Relaxed surfaces of Ta3Os (P4/mmm)

Miller indices refer to the conventional cell with roughly a = 3.2 Å, c = 6.6 Å. A slab's termination, or an adsorbate's site, needn't be the most stable one. Unless it was free, the lattice is the bulk crystal's, which may come from another functional.

A (110) slab (7 Os and 21 Ta atoms), relaxed in r2SCAN:
28
Lattice="4.5338 0 0 0 6.574 0 0 0 28.5015" pbc="T T F"
Ta 0 0 7.467
Ta 2.267 1.745 7.451
Ta 2.267 4.829 7.451
Os 0 3.287 7.681
Ta 2.267 0 9.674
Ta 0 1.684 9.718
Os 2.267 3.287 9.747
Ta 0 4.89 9.718
Ta 0 0 11.981
Ta 2.267 1.687 11.985
Os 0 3.287 12.003
Ta 2.267 4.887 11.985
Ta 2.267 0 14.251
Ta 0 1.687 14.251
Os 2.267 3.287 14.251
Ta 0 4.887 14.251
Ta 0 0 16.52
Ta 2.267 1.687 16.517
Os 0 3.287 16.499
Ta 2.267 4.887 16.517
Ta 2.267 0 18.828
Ta 0 1.684 18.784
Os 2.267 3.287 18.754
Ta 0 4.89 18.784
Os 0 3.287 20.821
Ta 0 0 21.035
Ta 2.267 1.745 21.05
Ta 2.267 4.829 21.05

A (102) slab (7 Os and 21 Ta atoms), relaxed in r2SCAN:
28
Lattice="3.2059 0 0 0 9.1831 0 0 0 28.7325" pbc="T T F"
Ta 0 4.749 7.431
Ta 1.603 2.308 7.477
Ta 1.603 7.113 7.538
Os 0 0.117 7.7
Ta 1.603 0.135 9.774
Ta 0 2.496 9.774
Ta 1.603 4.805 9.756
Os 0 7.011 9.783
Ta 1.603 7.074 12.048
Ta 0 0.226 12.087
Ta 1.603 2.561 12.099
Os 0 4.821 12.062
Ta 1.603 4.842 14.323
Ta 1.603 0.323 14.409
Os 0 2.582 14.366
Ta 0 7.174 14.366
Ta 1.603 2.604 16.633
Ta 0 4.939 16.646
Os 0 0.344 16.671
Ta 1.603 7.275 16.684
Os 0 7.337 18.949
Ta 1.603 0.36 18.976
Ta 0 2.669 18.958
Ta 1.603 5.03 18.959
Os 0 5.048 21.032
Ta 1.603 7.235 21.195
Ta 0 0.416 21.301
Ta 1.603 2.857 21.255

A (101) slab (10 Os and 30 Ta atoms), relaxed in r2SCAN:
40
Lattice="3.2059 0 0 0 14.6281 0 0 0 29.3076" pbc="T T F"
Ta 0 0.006 7.597
Ta 1.603 4.813 8.221
Ta 1.603 12.395 8.211
Os 0 2.987 8.984
Os 0 10.369 9.095
Ta 1.603 0.82 9.626
Ta 1.603 8.225 9.552
Ta 0 5.96 10.196
Ta 0 13.261 10.351
Ta 1.603 3.688 11.025
Ta 1.603 11.007 11.066
Os 0 1.526 11.815
Os 0 8.83 11.769
Ta 1.603 6.73 12.461
Ta 1.603 14.035 12.542
Ta 0 4.524 13.191
Ta 0 11.806 13.24
Ta 1.603 2.298 13.904
Ta 1.603 9.578 13.938
Os 0 0.144 14.654
Os 0 7.458 14.654
Ta 1.603 5.339 15.37
Ta 1.603 12.618 15.403
Ta 0 3.11 16.067
Ta 0 10.392 16.117
Ta 1.603 0.881 16.765
Ta 1.603 8.186 16.846
Os 0 6.086 17.539
Os 0 13.39 17.492
Ta 1.603 3.909 18.241
Ta 1.603 11.228 18.282
Ta 0 1.655 18.956
Ta 0 8.956 19.111
Ta 1.603 14.096 19.681
Ta 1.603 6.691 19.756
Os 0 4.547 20.213
Os 0 11.929 20.323
Ta 1.603 2.522 21.097
Ta 1.603 10.103 21.087
Ta 0 0.282 21.711

A (001) slab (4 Os and 12 Ta atoms), relaxed in r2SCAN:
16
Lattice="4.5338 0 0 0 4.5338 0 0 0 28.048" pbc="T T F"
Os 0 0 7.757
Ta 2.267 0 9.016
Ta 0 2.267 9.016
Ta 2.267 2.267 10.703
Ta 0 0 10.776
Ta 2.267 0 12.433
Ta 0 2.267 12.433
Os 0 0 14.041
Os 2.267 2.267 14.007
Ta 2.267 0 15.615
Ta 0 2.267 15.615
Ta 0 0 17.345
Ta 2.267 2.267 17.272
Ta 2.267 0 19.032
Ta 0 2.267 19.032
Os 2.267 2.267 20.291
